Relaxed structures from a DFT study of these cases:
- Cl in place of one Rh atom 1.8 Å below the Rh(100) surface
- Cl in place of one Rh atom 3.7 Å below the Rh(100) surface

They can include metastable forms, forms that only their symmetry keeps from distorting, and reference structures, such as a clean host or a free molecule. Many lattices were held, and may come from another functional. Learned potentials proposed many of the starting structures, and made any amorphous part.

A slab (1 Cl and 47 Rh atoms), relaxed in rev-vdW-DF2 with the first 16 atoms held:
48
Lattice="7.6136 0 0 0 7.6136 0 0 0 23" pbc="T T F"
Rh 1.903 0 5.5
Rh 5.71 0 5.5
Rh 0 1.903 5.5
Rh 3.807 1.903 5.5
Rh 1.903 3.807 5.5
Rh 5.71 3.807 5.5
Rh 0 5.71 5.5
Rh 3.807 5.71 5.5
Rh 0 0 7.403
Rh 3.807 0 7.403
Rh 1.903 1.903 7.403
Rh 5.71 1.903 7.403
Rh 0 3.807 7.403
Rh 3.807 3.807 7.403
Rh 1.903 5.71 7.403
Rh 5.71 5.71 7.403
Rh 1.907 0.009 9.301
Rh 5.708 0.005 9.294
Rh 3.81 1.903 9.301
Rh 7.611 1.903 9.292
Rh 1.907 3.798 9.301
Rh 5.708 3.802 9.294
Rh 3.81 5.71 9.3
Rh 7.606 5.71 9.294
Rh 1.895 1.903 11.207
Rh 5.722 1.903 11.222
Rh 0.002 3.818 11.212
Rh 3.806 3.811 11.219
Rh 1.899 5.71 11.218
Rh 5.708 5.71 11.204
Rh 0.002 7.602 11.213
Rh 3.806 7.609 11.219
Rh 0.014 1.903 13.136
Rh 3.8 1.903 13.08
Rh 1.909 3.839 13.128
Rh 5.717 3.816 13.089
Rh 0.031 5.71 13.11
Rh 1.909 7.582 13.128
Rh 5.717 7.605 13.089
Rh 3.79 5.71 13.152
Rh 3.825 0.045 14.919
Rh 1.924 1.903 14.921
Rh 5.708 1.903 14.924
Rh 3.825 3.762 14.918
Rh 5.657 5.71 14.944
Rh 0.003 0.024 14.951
Rh 0.003 3.783 14.951
Cl 7.541 5.71 16.476

A slab (1 Cl and 47 Rh atoms), relaxed in rev-vdW-DF2 with the first 16 atoms held:
48
Lattice="7.6136 0 0 0 7.6136 0 0 0 23" pbc="T T F"
Rh 1.903 0 5.5
Rh 5.71 0 5.5
Rh 0 1.903 5.5
Rh 3.807 1.903 5.5
Rh 1.903 3.807 5.5
Rh 5.71 3.807 5.5
Rh 0 5.71 5.5
Rh 3.807 5.71 5.5
Rh 0 0 7.403
Rh 3.807 0 7.403
Rh 1.903 1.903 7.403
Rh 5.71 1.903 7.403
Rh 0 3.807 7.403
Rh 3.807 3.807 7.403
Rh 1.903 5.71 7.403
Rh 5.71 5.71 7.403
Rh 0 1.903 9.283
Rh 3.807 1.903 9.304
Rh 1.912 3.816 9.289
Rh 5.701 3.816 9.289
Rh 0 5.71 9.304
Rh 3.807 5.71 9.302
Rh 1.912 7.605 9.289
Rh 5.701 7.605 9.289
Rh 1.963 1.903 11.204
Rh 5.651 1.903 11.204
Rh 3.807 3.824 11.234
Rh 0 3.866 11.204
Rh 1.92 5.71 11.234
Rh 5.693 5.71 11.234
Rh 0 7.554 11.204
Rh 3.807 7.597 11.234
Cl 0 1.905 12.559
Rh 3.807 1.903 13.173
Rh 1.929 3.833 13.184
Rh 5.684 3.833 13.184
Rh 0 5.71 13.173
Rh 3.807 5.71 13.181
Rh 1.929 7.588 13.184
Rh 5.684 7.588 13.184
Rh 0 0.035 14.985
Rh 3.807 0.014 15.011
Rh 1.868 1.903 14.985
Rh 5.746 1.903 14.986
Rh 0 3.772 14.986
Rh 3.807 3.793 15.011
Rh 1.89 5.71 15.011
Rh 5.724 5.71 15.011

A slab (1 Cl and 47 Rh atoms), relaxed in rev-vdW-DF2 with the first 16 atoms held:
48
Lattice="7.6136 0 0 0 7.6136 0 0 0 23" pbc="T T F"
Rh 1.903 0 5.5
Rh 5.71 0 5.5
Rh 0 1.903 5.5
Rh 3.807 1.903 5.5
Rh 1.903 3.807 5.5
Rh 5.71 3.807 5.5
Rh 0 5.71 5.5
Rh 3.807 5.71 5.5
Rh 0 0 7.403
Rh 3.807 0 7.403
Rh 1.903 1.903 7.403
Rh 5.71 1.903 7.403
Rh 0 3.807 7.403
Rh 3.807 3.807 7.403
Rh 1.903 5.71 7.403
Rh 5.71 5.71 7.403
Rh 0 1.903 9.299
Rh 3.807 1.903 9.297
Rh 1.905 3.808 9.29
Rh 5.709 3.808 9.29
Rh 0 5.71 9.297
Rh 3.807 5.71 9.299
Rh 1.905 7.612 9.29
Rh 5.709 7.612 9.29
Rh 0 0.028 11.22
Rh 3.807 0.002 11.202
Rh 1.876 1.903 11.22
Rh 5.738 1.903 11.22
Rh 0 3.779 11.22
Rh 3.807 3.805 11.202
Rh 1.902 5.71 11.202
Rh 5.712 5.71 11.202
Rh 1.882 0.021 13.078
Rh 5.732 0.021 13.078
Rh 3.807 1.903 13.109
Rh 1.883 3.786 13.078
Rh 5.732 3.786 13.078
Rh 0 5.71 13.109
Rh 3.807 5.71 13.109
Rh 0 0.013 14.874
Rh 1.89 1.903 14.873
Rh 5.724 1.903 14.874
Rh 0 3.793 14.874
Rh 3.807 3.821 14.92
Rh 1.918 5.71 14.92
Rh 5.696 5.71 14.92
Rh 3.807 7.599 14.92
Cl 0.001 1.903 16.464

A slab (1 Cl and 47 Rh atoms), relaxed in rev-vdW-DF2 with the first 16 atoms held:
48
Lattice="7.6136 0 0 0 7.6136 0 0 0 23" pbc="T T F"
Rh 1.903 0 5.5
Rh 5.71 0 5.5
Rh 0 1.903 5.5
Rh 3.807 1.903 5.5
Rh 1.903 3.807 5.5
Rh 5.71 3.807 5.5
Rh 0 5.71 5.5
Rh 3.807 5.71 5.5
Rh 0 0 7.403
Rh 3.807 0 7.403
Rh 1.903 1.903 7.403
Rh 5.71 1.903 7.403
Rh 0 3.807 7.403
Rh 3.807 3.807 7.403
Rh 1.903 5.71 7.403
Rh 5.71 5.71 7.403
Rh 1.899 0 9.291
Rh 5.714 0 9.291
Rh 0 1.898 9.287
Rh 3.807 1.908 9.291
Rh 1.909 3.807 9.286
Rh 5.705 3.806 9.287
Rh 0 5.716 9.286
Rh 3.807 5.706 9.291
Rh 0 0.001 11.216
Rh 3.807 0 11.232
Rh 1.944 1.862 11.206
Rh 5.669 1.862 11.206
Rh 3.808 3.806 11.216
Rh 1.945 5.752 11.206
Rh 5.668 5.752 11.206
Cl 0.008 3.82 11.668
Rh 1.914 0.001 13.157
Rh 5.701 0.001 13.157
Rh 0 1.86 13.185
Rh 3.808 1.894 13.156
Rh 1.948 3.806 13.184
Rh 5.667 3.806 13.185
Rh 3.807 5.721 13.156
Rh 0 5.755 13.185
Rh 0 -0.001 14.986
Rh 3.807 0 14.993
Rh 1.916 1.891 15.006
Rh 5.698 1.891 15.006
Rh 0.001 3.807 14.983
Rh 3.807 3.808 14.986
Rh 1.917 5.724 15.005
Rh 5.697 5.723 15.006
